Relaxed structures: NbRh on amorphous ZrO2

The learned potential PET-MAD made the oxide and the electrode by melting and quenching. DFT then relaxed the atoms toward forces of 0.1 eV/Å.

A periodic stack of oxide and electrode (Nb39O84Rh38Zr42), relaxed in r2SCAN:
203
Lattice="10.5 0 0 0 10.5 0 0 0 26.106" pbc="T T T"
Zr 2.128 8.375 0.097
O 0.618 9.59 0.138
Zr 9.776 0.658 0.186
Zr 9.884 5.935 0.535
Zr 7.522 3.229 0.574
O 3.343 4.343 0.603
O 6.044 10.189 0.642
O 3.487 1.498 0.83
O 3.665 6.808 1.042
O 0.811 4.265 1.115
O 1.049 6.895 1.121
O 6.268 7.434 1.261
O 0.862 1.68 1.366
O 8.677 9.748 1.541
O 3.164 9.356 1.56
O 8.743 4.574 1.696
O 5.95 4.739 1.701
O 8.743 1.791 1.753
O 6.264 2.17 1.813
O 9.049 7.091 1.98
Zr 2.332 5.45 2.072
Zr 7.147 0.367 2.368
Zr 2.524 0.715 2.405
Zr 4.612 8.089 2.377
Zr 10.272 3.064 2.713
Zr 7.368 6.078 2.679
Zr 9.507 8.69 3.213
Zr 5.51 3.422 3.284
O 3.575 4.499 3.418
O 5.775 9.547 3.361
O 0.654 9.973 3.541
O 4.034 1.862 3.577
O 2.965 7.084 3.577
O 1.542 2.196 3.675
O 0.569 4.744 3.653
O 5.597 6.794 3.705
O 3.112 10.104 4.028
O 7.165 4.507 4.067
O 8.237 10.023 4.071
O 8.059 7.4 4.198
O 6.453 1.555 4.29
O 9.438 2.099 4.403
O 0.314 7.494 4.516
Zr 4.781 0.321 4.916
Zr 2.071 8.557 4.971
Zr 0.552 0.997 5.144
Zr 2.921 3.087 5.123
Zr 4.157 6.085 5.133
Zr 6.496 8.225 5.142
O 4.989 4.041 5.311
O 4.382 8.438 5.374
Zr 0.23 5.703 5.511
Zr 7.963 0.994 5.653
O 2.355 4.982 5.788
O 6.447 10.07 6.053
O 3.874 1.564 6.209
O 1.34 2.467 6.231
O 1.591 10.065 6.231
Zr 6.917 4.463 6.305
O 6.097 6.508 6.252
O 9.631 0.142 6.384
O 8.883 5.352 6.381
O 7.752 2.678 6.782
Rh 3.326 7.762 7.537
Rh 0.622 7.371 7.593
Nb 2.73 5.412 7.786
Nb 0.394 9.963 7.919
Rh 6.117 0.002 8.136
Nb 4.15 1.643 8.225
Nb 9.129 6.007 8.348
Nb 5.563 6.557 8.293
Rh 4.994 4.024 8.521
Rh 1.052 2.032 8.628
Nb 7.27 2.132 8.703
Rh 0.787 4.889 9.138
Rh 2.85 10.258 9.41
Rh 9.213 0.779 9.549
Rh 7.484 4.478 9.674
Nb 1.785 7.752 9.747
Rh 4.716 8.429 9.839
Rh 9.764 8.567 9.78
Rh 7.36 7.241 9.877
Nb 2.752 3.024 10.129
Rh 3.71 5.787 10.288
Nb 9.995 3.097 10.435
Nb 7.159 9.721 10.412
Rh 5.138 0.902 10.657
Nb 1.073 0.311 10.921
Nb 5.45 3.405 11.005
Rh 9.527 5.936 11.039
Rh 7.633 2.057 11.557
Nb 1.546 5.246 11.646
Nb 5.573 6.576 11.691
Rh 9.2 10.198 12.016
Nb 2.972 8.429 12.193
Nb 0.277 7.955 12.341
Nb 8.029 4.463 12.402
Rh 5.552 9.034 12.362
Rh 1.506 2.626 12.496
Nb 7.957 7.692 12.591
Rh 3.935 4.332 12.73
Nb 3.852 1.347 12.789
Nb 9.678 1.873 13.402
Rh 1.375 10.45 13.416
Nb 6.843 0.363 13.553
Rh 10.361 4.704 13.6
Rh 6.272 5.526 13.876
Rh 1.922 6.446 13.907
Rh 3.909 9.683 14.295
Nb 9.318 9.252 14.496
Nb 5.649 2.95 14.666
Nb 2.48 3.867 14.653
Nb 4.256 6.768 14.743
Rh 8.484 6.68 14.925
Rh 8.148 3.965 14.955
Nb 1.529 8.518 15.303
Nb 6.257 8.261 15.393
Nb 2.657 1.147 15.56
Rh 8.184 1.499 15.593
Rh 0.032 2.944 15.707
Rh 0.156 0.311 15.957
Rh 5.595 0.591 16.043
Nb 0.028 5.681 16.098
Rh 4.404 3.744 16.626
Rh 6.593 5.497 16.572
Rh 2.65 5.907 16.578
Nb 3.686 9.073 16.865
Nb 7.883 9.857 16.86
Rh 9.896 8.146 17.01
Nb 1.862 3.221 17.439
Nb 6.932 2.635 17.578
Rh 8.963 4.468 17.651
Nb 4.034 1.389 17.92
Nb 4.875 6.69 17.922
Nb 9.739 1.734 18.089
Nb 8.032 6.948 18.078
Nb 1.254 9.999 18.143
Nb 1.673 7.314 18.34
Rh 5.925 9.056 18.264
Rh 8.988 10.06 19.036
O 6.273 2.121 19.4
O 1.72 3.903 19.509
O 5.078 5.305 19.644
O 3.344 7.172 19.641
O 3.65 0.926 19.847
Zr 10.302 4.649 19.932
O 10.226 2.36 20.017
O 0.845 6.506 20.091
O 7.692 6.901 20.116
O 5.478 9.938 20.14
Zr 3.17 5.182 20.238
Zr 1.86 1.901 20.279
O 1.487 10.266 20.323
Zr 3.506 9.19 20.394
Zr 8.178 2.082 20.637
Zr 6.798 5.113 20.698
O 8.553 4.162 20.763
Zr 6.874 8.719 20.982
O 3.665 3.109 21.058
Zr 0.404 8.492 21.059
O 8.981 9.2 21.086
Zr 5.214 1.389 21.196
O 6.492 3.165 21.598
O 7.109 0.418 21.733
O 5.044 8.043 21.738
O 2.271 8.182 22.048
O 0.375 4.473 22.109
O 2.982 5.358 22.229
O 3.658 10.396 22.251
O 1.643 2.031 22.37
O 9.192 1.724 22.529
O 10.125 7.084 22.524
O 6.712 5.694 22.578
O 0.235 9.828 22.892
Zr 8.736 10.225 22.972
Zr 3.283 3.371 23.074
O 5.033 2.066 23.173
Zr 1.282 6.058 23.211
O 7.646 8.342 23.174
Zr 1.891 0.311 23.459
O 8.476 4.21 23.494
Zr 4.104 8.363 23.476
Zr 10.197 3.15 23.621
Zr 8.499 6.391 23.603
Zr 6.479 3.665 23.653
O 4.642 4.476 24.246
O 5.591 9.787 24.233
O 1.687 3.995 24.324
O 2.503 7.166 24.521
O 3.126 1.857 24.557
O 10.286 5.652 24.658
O 0.64 1.44 24.785
O 3.067 9.717 24.81
O 5.326 7.331 24.868
O 8.421 10.242 24.98
Zr 4.891 0.877 25.238
O 6.424 2.222 25.227
O 6.903 4.836 25.443
O 8.399 7.167 25.479
Zr 6.901 8.679 25.524
O 9.176 2.693 25.55
Zr 5.014 5.576 25.985
Zr 2.053 2.818 26.072

A periodic stack of oxide and electrode (Nb39O84Rh38Zr42), relaxed in r2SCAN:
203
Lattice="10.5 0 0 0 10.5 0 0 0 26.2794" pbc="T T T"
Zr 6.617 8.489 0.131
Zr 7.976 1.714 0.309
Zr 4.055 0.079 0.389
Zr 3.732 3.478 0.601
O 7.554 3.758 0.737
O 7.124 0.008 0.966
O 10.274 4.95 1.12
O 5.85 6.681 1.095
O 9.863 2.382 1.152
O 1.937 2.717 1.238
Zr 9.718 6.931 1.248
O 4.835 8.951 1.312
O 2.199 10.41 1.313
O 8.12 8.35 1.617
O 4.66 1.706 1.716
O 2.149 7.501 1.725
O 3.908 4.922 2.018
O 10.396 10.414 2.062
Zr 4.112 7.202 2.202
Zr 8.835 3.821 2.414
O 8.358 5.861 2.517
O 7.782 1.87 2.565
Zr 1.086 1.711 2.697
Zr 8.368 10.035 2.663
Zr 1.388 8.917 2.933
O 10.144 7.741 3.165
Zr 5.822 1.561 3.456
O 10.439 3.115 3.574
O 3.463 8.714 3.559
O 6.658 10.237 3.744
O 5.054 6.428 3.934
O 5.807 3.526 3.994
Zr 3.895 4.548 4.041
O 1.717 0.27 4.067
O 2.567 3.006 4.053
O 2.494 5.934 4.371
Zr 8.624 6.502 4.412
O 8.445 4.316 4.487
O 9.237 10.394 4.634
O 4.226 1.095 4.883
O 7.583 8.134 4.942
O 1.291 8.637 5.224
Zr 3.521 9.724 5.255
O 6.932 1.605 5.491
Zr 10.328 3.795 5.535
O 10.216 6.023 5.529
Zr 5.673 7.378 5.589
Zr 7.477 10.161 5.808
O 0.679 1.93 5.902
Zr 6.886 3.567 5.861
O 5.484 9.437 5.94
Zr 2.758 2.243 5.981
O 7.011 5.801 5.987
Zr 1.693 6.732 5.964
Zr 0.342 10.373 5.972
O 4.312 3.787 6.109
O 3.648 7.673 6.271
O 1.569 4.447 6.49
O 2.446 0.221 6.708
O 8.817 3.261 6.737
O 9.214 9.725 7.182
Rh 9.668 6.423 7.917
Nb 6.712 6.045 8.046
Nb 4.292 4.196 8.092
Rh 5.878 9.092 8.082
Nb 4.064 7.069 8.245
Nb 1.587 4.833 8.524
Nb 9.18 3.99 8.571
Nb 8.189 8.308 8.648
Rh 1.615 7.681 8.824
Nb 2.568 10.495 8.769
Rh 6.494 3.565 8.943
Rh 7.812 0.844 9.033
Rh 5.082 1.168 8.995
Nb 10.24 9.913 9.102
Rh 2.714 2.481 9.166
Rh 0.067 1.909 9.39
Rh 3.868 8.66 10.234
Rh 8.146 5.742 10.301
Nb 10.484 6.789 10.455
Rh 6.403 7.907 10.49
Nb 8.051 2.724 10.737
Nb 5.305 5.669 10.701
Nb 6.357 10.427 10.838
Rh 10.492 4.3 10.883
Rh 2.761 4.537 10.936
Nb 4.732 2.766 11.044
Nb 1.19 9.561 11.236
Rh 3.577 0.548 11.319
Rh 9.225 0.445 11.431
Nb 2.726 6.945 11.636
Nb 1.271 1.931 11.675
Nb 8.682 8.494 11.83
Rh 6.919 4.434 12.338
Nb 4.829 8.466 12.934
Rh 9.336 2.884 12.988
Rh 0.509 7.704 12.987
Nb 6.677 1.934 13.061
Nb 1.384 4.636 13.195
Nb 9.227 5.622 13.185
Nb 4.509 4.655 13.336
Nb 6.968 6.975 13.321
Nb 2.406 9.853 13.537
Rh 3.723 2.124 13.571
Rh 7.297 9.909 13.566
Nb 10.012 0.219 13.889
Rh 1.161 2.161 14.235
Rh 2.805 6.836 14.275
Rh 9.065 8.149 14.832
Nb 5.187 0.357 14.852
Rh 6.993 4.23 14.968
Rh 8.062 1.583 15.231
Nb 9.924 3.75 15.332
Nb 5.045 6.339 15.316
Rh 2.748 4.19 15.42
Nb 0.619 6.591 15.53
Rh 6.474 8.515 15.718
Rh 3.694 9.008 15.663
Rh 0.889 9.435 15.733
Nb 5.147 2.957 16.019
Nb 8.21 6.027 16.097
Nb 2.575 1.229 16.157
Nb 8.894 9.982 16.639
Rh 10.399 1.574 16.81
Rh 6.545 0.535 17.308
Nb 2.534 5.601 17.512
Nb 7.937 2.774 17.56
Rh 10.316 4.621 17.556
Rh 4.796 7.219 17.627
Rh 9.736 7.553 17.582
Rh 2.109 7.957 17.6
Rh 2.246 3.023 17.915
Nb 5.824 4.881 17.967
Nb 4.253 9.897 18.053
Rh 1.841 0.059 18.246
Nb 7.079 8.11 18.163
Rh 8.08 5.615 18.625
Nb 4.523 2.103 18.767
O 5.106 4.006 19.634
O 2.538 5.626 19.575
O 8.246 2.321 19.651
O 9.709 6.791 19.912
O 4.537 9.213 19.94
O 9.767 0.139 20.048
Zr 7.596 0.314 20.044
O 7.449 8.77 19.98
Zr 10.32 2.228 20.098
O 1.477 3.356 20.109
Zr 0.505 5.296 20.183
Zr 3.379 7.511 20.213
O 5.929 1.426 20.482
O 3.587 2.231 20.657
Zr 6.849 3.573 20.778
Zr 4.072 0.357 21.146
Zr 3.35 4.19 21.094
O 9.697 4.028 21.241
Zr 8.212 7.244 21.243
O 4.398 6.199 21.294
O 1.978 8.393 21.47
O 7.29 5.393 21.587
Zr 0.419 9.914 21.605
O 1.7 5.405 21.881
O 10.307 1.439 22.12
O 9.534 8.579 22.086
O 7.631 0.122 22.263
O 5.232 3.976 22.288
O 2.298 0.24 22.385
O 6.617 7.842 22.423
O 7.626 2.761 22.562
O 4.442 9.164 22.55
O 4.792 1.2 23.03
Zr 5.673 6.173 23.032
O 2.802 3.474 23.109
O 9.048 6.407 23.062
Zr 8.916 4.381 23.193
Zr 6.223 9.7 23.44
Zr 2.735 8.573 23.492
Zr 8.96 1.045 23.675
Zr 2.692 1.615 23.848
O 3.646 6.729 23.763
O 0.067 9.91 23.842
Zr 5.783 2.827 23.928
Zr 2.001 5.444 23.882
O 1.15 7.346 24.003
O 7.046 4.735 24.102
Zr 9.592 7.969 24.235
O 0.142 4.776 24.357
O 7.833 9.047 24.62
O 7.005 1.407 24.741
O 9.191 2.864 24.725
O 6.006 7.019 24.877
O 1.15 1.718 25.116
O 2.617 9.949 25.055
O 5.327 9.741 25.258
O 4.009 1.849 25.427
O 5.17 4.11 25.545
O 9.32 0.497 25.698
O 2.348 4.418 25.677
O 8.465 6.656 25.89
Zr 0.429 3.519 26.011
Zr 0.681 10.291 26.044
Zr 6.759 5.427 26.075
O 10.488 8.38 26.195

A periodic stack of oxide and electrode (Nb39O84Rh38Zr42), relaxed in r2SCAN:
203
Lattice="10.5 0 0 0 10.5 0 0 0 26.275" pbc="T T T"
Zr 1.541 5.687 0.018
Zr 7.584 9.366 0.002
O 3.917 10.168 0.047
O 3.457 3.109 0.05
Zr 7.4 2.508 0.189
Zr 5.796 6.272 0.196
O 3.697 6.714 0.515
O 0.083 0.916 0.586
O 5.458 1.66 0.725
Zr 1.585 2.341 0.836
O 6 4.235 1.03
O 1.649 7.883 1.05
O 7.691 0.649 1.141
O 7.59 6.596 1.254
O 5.97 8.82 1.266
O 10.383 5.958 1.491
O 8.689 2.869 1.819
Zr 4.498 3.183 1.847
O 8.771 9.006 1.829
O 2.069 4.218 1.91
Zr 8.674 4.934 1.918
Zr 5.055 0.046 2.011
O 3.041 1.351 2.002
Zr 9.378 0.82 2.342
Zr 0.01 7.877 2.397
O 5.383 6.663 2.547
Zr 3.399 7.446 2.568
O 0.675 2.001 2.842
Zr 7.132 7.925 2.887
O 3.475 9.438 2.863
O 0.393 9.917 3.016
O 5.286 1.691 3.292
O 6.424 9.771 3.485
O 4.231 4.17 3.627
O 7.295 4.697 3.577
O 1.583 7.145 3.563
Zr 2.035 0.406 3.698
O 9.08 7.164 3.678
Zr 1.408 3.89 3.83
O 9.956 4.25 3.848
O 8.432 1.389 4.138
Zr 5.536 5.648 4.523
O 3.939 6.952 4.486
O 2.39 2.251 4.635
Zr 8.315 3.418 4.811
O 6.813 7.22 4.837
Zr 6.569 0.66 4.962
Zr 4.335 2.857 5.281
O 1.836 9.473 5.297
O 6.418 2.753 5.353
O 2.042 4.987 5.499
O 4.504 0.774 5.582
Zr 2.301 7.171 5.646
Zr 8.679 7.114 5.771
O 4.769 4.741 6.12
O 8.2 5.112 6.104
O 8.836 9.145 6.069
O 0.256 7.294 6.271
O 6.282 9.567 6.283
O 0.33 1.053 6.569
Zr 0.296 9.5 6.663
O 3.634 8.164 6.919
O 3.322 2.754 7.124
Zr 4.476 9.995 7.198
Rh 7.141 2.088 7.387
Nb 2.515 4.708 7.553
Nb 7.549 9.371 7.8
Nb 1.836 1.597 7.864
Nb 9.389 1.556 7.952
Nb 8.516 4.63 7.987
Nb 0.536 6.541 8.264
Rh 0.229 3.736 8.555
Nb 4.557 2.712 8.846
Nb 3.079 7.69 8.804
Rh 4.58 5.493 8.861
Rh 8.706 7.338 9.021
Rh 1.553 9.788 9.036
Rh 5.589 8.973 9.392
Nb 6.823 0.83 9.641
Rh 6.819 3.755 9.605
Rh 9.32 9.998 9.746
Rh 3.854 0.534 9.856
Rh 2.242 2.931 10.209
Nb 6.837 6.215 10.194
Rh 9.081 2.303 10.348
Rh 2.268 5.652 10.403
Rh 0.505 7.836 10.581
Nb 0.827 0.863 10.938
Nb 10.315 4.718 10.858
Rh 4.515 7.331 11.1
Nb 4.495 4.479 11.187
Nb 7.498 8.679 11.422
Rh 5.707 2.126 11.516
Nb 2.632 9.033 11.714
Rh 8.886 6.548 11.88
Rh 5.327 10.01 11.941
Nb 7.608 3.611 12.211
Nb 8.52 0.567 12.331
Nb 3.399 1.608 12.329
Rh 10.171 2.724 12.693
Nb 1.028 6.517 12.742
Rh 6.413 5.92 12.772
Nb 2.045 3.859 12.904
Nb 10.123 8.897 13.035
Rh 3.688 5.976 13.243
Nb 5.074 8.148 13.813
Nb 0.981 0.592 13.902
Nb 5.966 1.361 13.996
Nb 4.918 3.883 14.038
Nb 9.444 5.008 14.039
Rh 2.327 8.118 14.249
Rh 7.257 9.743 14.209
Rh 3.655 10.353 14.219
Nb 7.98 7.348 14.502
Nb 8.624 1.808 14.941
Rh 7.291 4.045 14.965
Rh 0.653 3.315 15.06
Nb 3.086 2.168 15.339
Rh 5.619 6.18 15.354
Rh 0.075 7.059 15.373
Nb 2.571 5.474 15.541
Rh 9.524 9.63 15.727
Nb 1.578 9.408 16.26
Nb 4.961 10.178 16.334
Rh 5.904 2.092 16.468
Rh 8.264 5.863 16.746
Rh 6.929 8.401 16.719
Nb 0.156 1.587 16.758
Nb 3.87 7.601 16.773
Nb 0.115 4.949 17.017
Rh 4.539 4.333 17.119
Nb 7.787 0.174 17.363
Rh 2.042 3.532 17.389
Nb 8.016 3.332 17.563
Rh 3.603 1.448 17.681
Rh 1.511 7.065 17.756
Nb 9.591 7.814 17.82
Nb 6.019 6.109 17.929
Rh 3.019 9.492 18.345
Rh 10.354 10.16 18.279
Rh 10.142 3.123 18.757
O 7.314 0.339 19.303
Zr 5.654 1.612 19.318
O 7.021 3.216 19.344
O 0.127 7.321 19.62
O 5.164 6.33 19.727
Zr 3.856 4.675 19.887
Zr 4.945 8.471 20.124
O 2.056 5.305 20.219
O 7.057 8.287 20.27
O 10.303 10.182 20.345
O 4.24 2.733 20.376
O 4.822 0.046 20.541
Zr 1.459 8.766 20.478
O 8.733 5.508 20.726
O 10.164 3.367 20.835
Zr 8.327 9.874 20.916
Zr 0.248 5.489 21.005
Zr 8.033 3.524 21.136
O 3.291 8.041 21.224
O 2.051 0.101 21.429
Zr 0.314 1.402 21.632
O 8.604 1.443 21.583
O 6.554 4.947 21.718
Zr 7.457 6.81 21.726
Zr 3.656 1.301 21.838
O 9.068 8.145 21.832
O 2.015 2.581 21.909
O 6.201 2.321 22.056
O 3.976 5.042 22.11
O 1.119 7.247 22.267
O 5.581 7.611 22.296
O 7.06 9.983 22.568
Zr 3.13 6.686 22.803
O 0.428 4.734 22.937
O 10.081 10.244 22.939
Zr 5.549 4.064 23.236
O 8.16 3.614 23.264
Zr 7.417 1.353 23.421
O 4.276 0.194 23.496
O 0.172 2.165 23.543
O 3.856 2.763 23.565
O 8.564 6.476 23.564
Zr 10.079 8.076 23.653
Zr 5.569 9.042 23.75
Zr 1.862 3.426 23.817
O 3.764 7.983 24.231
Zr 9.376 4.814 24.377
O 2.526 5.403 24.464
O 6.138 2.564 24.697
O 5.63 5.361 24.725
O 1.23 9.236 24.691
Zr 0.051 0.549 24.799
O 6.437 0.042 24.99
O 8.639 1.573 25.077
O 0.185 6.555 25.089
O 9.194 9.206 25.134
O 2.018 1.486 25.152
Zr 4.325 1.47 25.213
O 6.468 7.911 25.205
O 0.723 3.879 25.712
Zr 2.738 8.714 25.786
O 8.401 4.404 26.111

A periodic stack of oxide and electrode (Nb39O84Rh38Zr42), relaxed in r2SCAN:
203
Lattice="10.5 0 0 0 10.5 0 0 0 26.8113" pbc="T T T"
O 4.444 2.525 0.09
Zr 6.89 5.845 0.176
Zr 3.487 7.488 0.364
Zr 8.662 9.19 0.411
O 2.392 0.572 0.536
Zr 9.729 4.12 0.542
O 4.691 9.199 0.607
O 8.356 2.467 0.712
O 0.97 2.85 0.684
O 1.732 8.401 1.013
O 10.343 0.125 1.246
Zr 6.291 2.27 1.244
O 5.125 6.522 1.194
O 7.184 7.98 1.24
O 6.18 4.283 1.465
O 0.657 5.153 1.527
O 9.684 7.999 1.656
O 3.127 4.046 1.781
O 8.332 5.498 1.862
O 7.722 10.366 1.898
O 5.034 0.944 2.165
Zr 1.72 10.041 2.196
Zr 0.794 6.942 2.337
Zr 5.872 9.45 2.355
O 2.948 6.815 2.501
Zr 9.209 1.289 2.643
Zr 4.491 5.242 2.59
O 9.719 3.271 2.695
Zr 1.495 3.332 2.849
O 7.326 2.114 3.132
Zr 8.163 7.283 3.139
O 3.626 9.594 3.248
O 1.014 1.236 3.396
Zr 7.735 4.152 3.366
O 6.141 7.973 3.695
O 5.678 4.088 3.792
O 10.032 6.666 3.846
O 1.239 8.658 3.764
O 3.248 2.688 4.019
Zr 4.221 0.943 4.261
O 1.206 4.51 4.312
O 6.123 10.437 4.413
O 7.572 5.829 4.465
O 4.073 5.868 4.55
Zr 3.19 7.714 4.453
O 9.267 1.01 4.655
O 8.473 8.456 4.825
O 8.038 3.457 5.281
Zr 4.472 3.944 5.439
Zr 7.331 1.51 5.522
Zr 0.625 1.103 5.639
O 5.32 2.071 5.562
O 1.727 6.883 5.606
Zr 10.343 7.893 5.552
O 2.702 0.485 5.704
O 4.407 8.639 5.829
Zr 6.561 8.742 5.774
Zr 1.112 4.941 6.312
O 0.2 9.795 6.356
O 0.319 2.908 6.547
Zr 7.614 5.064 6.53
O 9.633 6.028 6.478
O 7.722 10.259 6.59
O 2.926 4.164 6.695
O 6.76 7.016 6.872
O 5.554 4.643 6.976
Nb 3.546 9.863 7.187
Rh 1.824 7.331 7.884
Rh 7.632 2.646 8.28
Nb 0.252 9.444 8.41
Nb 7.907 0.275 8.498
Rh 5.182 0.486 8.511
Nb 10.167 3.128 8.482
Nb 3.95 4.733 8.472
Nb 9.703 6.318 8.554
Nb 6.517 6.715 8.88
Rh 1.423 4.909 9.305
Rh 8.552 8.427 9.321
Rh 2.682 9.693 9.417
Rh 0.515 1.151 9.561
Rh 3.821 6.947 9.601
Nb 2.98 2.159 9.666
Rh 8.02 4.796 9.688
Nb 5.539 8.935 10.059
Nb 1.101 7.621 10.302
Nb 6.103 2.389 10.371
Rh 5.097 4.576 10.69
Rh 7.178 0.124 11.165
Rh 4.339 0.543 11.223
Nb 8.961 2.175 11.186
Nb 10.152 5.05 11.397
Rh 9.7 9.738 11.376
Rh 1.179 3.089 11.473
Nb 2.841 5.584 11.63
Nb 8.296 7.393 11.664
Rh 5.606 6.952 11.753
Nb 1.496 0.047 11.893
Rh 3.228 8.507 11.868
Nb 7.402 4.751 12.239
Nb 3.482 2.586 12.442
Nb 0.903 7.178 12.905
Nb 6.271 2.189 13.226
Nb 6.176 9.518 13.274
Rh 8.597 0.724 13.423
Nb 4.868 4.813 13.707
Rh 3.984 0.048 13.823
Nb 9.508 3.17 13.76
Rh 1.128 1.6 13.939
Nb 9.638 8.979 13.922
Rh 9.406 5.897 14.036
Nb 1.711 4.503 14.072
Nb 3.937 7.265 14.067
Rh 6.91 7.284 14.1
Rh 1.761 9.164 14.299
Rh 3.563 2.575 14.977
Nb 7.326 4.609 15.075
Rh 7.708 9.754 15.641
Rh 7.74 2.156 15.689
Nb 1.016 6.785 15.677
Nb 5.402 0.929 15.812
Nb 10.002 1.026 16.016
Nb 2.404 0.325 16.168
Nb 3.397 5.16 16.23
Nb 8.446 7.163 16.253
Rh 5.79 6.262 16.422
Rh 3.545 8.315 16.391
Rh 1.405 2.851 16.493
Rh 10.416 9.049 16.531
Nb 9.844 4.387 16.608
Rh 5.517 3.478 16.682
Nb 6.006 8.812 17.233
Rh 1.617 5.251 17.873
Rh 6.736 0.73 17.997
Nb 3.522 2.554 18.014
Nb 7.446 4.708 18.008
Rh 9.223 1.99 18.09
Rh 10.008 6.782 18.104
Rh 4.026 10.479 18.085
Nb 1.936 8.234 18.185
Rh 1.143 0.326 18.329
Nb 8.897 9.723 18.448
Rh 7.392 7.498 18.649
Rh 4.552 5.015 18.651
O 10.315 9.62 19.867
O 0.975 4.533 19.96
O 7.743 5.039 19.983
O 3.297 2.438 20.131
O 2.128 7.871 20.134
O 4.626 9.203 20.237
O 3.944 5.875 20.571
Zr 3.718 0.538 20.666
Zr 2.701 4.231 20.723
Zr 9.635 4.726 20.675
O 8.085 0.37 20.791
Zr 6.63 9.42 20.812
Zr 10.078 1.075 20.864
Zr 5.997 5.487 20.863
O 9.908 6.728 20.872
O 8.796 2.778 21.032
O 5.602 0.793 21.434
O 6.104 7.454 21.439
Zr 0.496 8.251 21.421
Zr 3.811 7.769 21.455
O 2.556 9.902 21.888
Zr 7.158 1.978 22.008
O 0.845 2.29 21.967
O 6.038 3.83 21.964
O 10.344 10.044 22.283
O 2.341 4.506 22.717
O 9.746 4.612 22.802
O 2.171 7.48 22.77
O 7.463 9.129 22.855
O 4.718 6.102 23.083
O 4.596 8.72 23.165
O 10.083 7.811 23.425
O 8.494 1.187 23.463
O 7.448 5.917 23.482
Zr 0.795 3.435 23.584
Zr 6.245 7.659 23.685
O 6.429 2.469 23.923
Zr 2.616 9.449 23.893
Zr 9.18 9.698 23.921
Zr 5.844 4.465 24.065
Zr 9.432 6.116 24.202
Zr 2.829 5.999 24.262
O 3.796 0.293 24.702
O 0.882 5.341 24.68
O 3.983 4.266 24.813
O 0.897 10.187 24.82
O 1.866 2.455 25.099
O 3.021 7.918 25.225
Zr 7.869 2.047 25.304
O 9.827 2.908 25.383
O 8.307 8.329 25.371
O 5.834 6.614 25.455
O 9.086 0.307 25.817
O 6.949 4.048 25.79
Zr 0.573 1.153 26.187
O 8.964 5.665 26.176
O 6.415 0.971 26.421
O 2.839 5.713 26.438
Zr 4.319 0.522 26.518
Zr 2.864 3.661 26.513
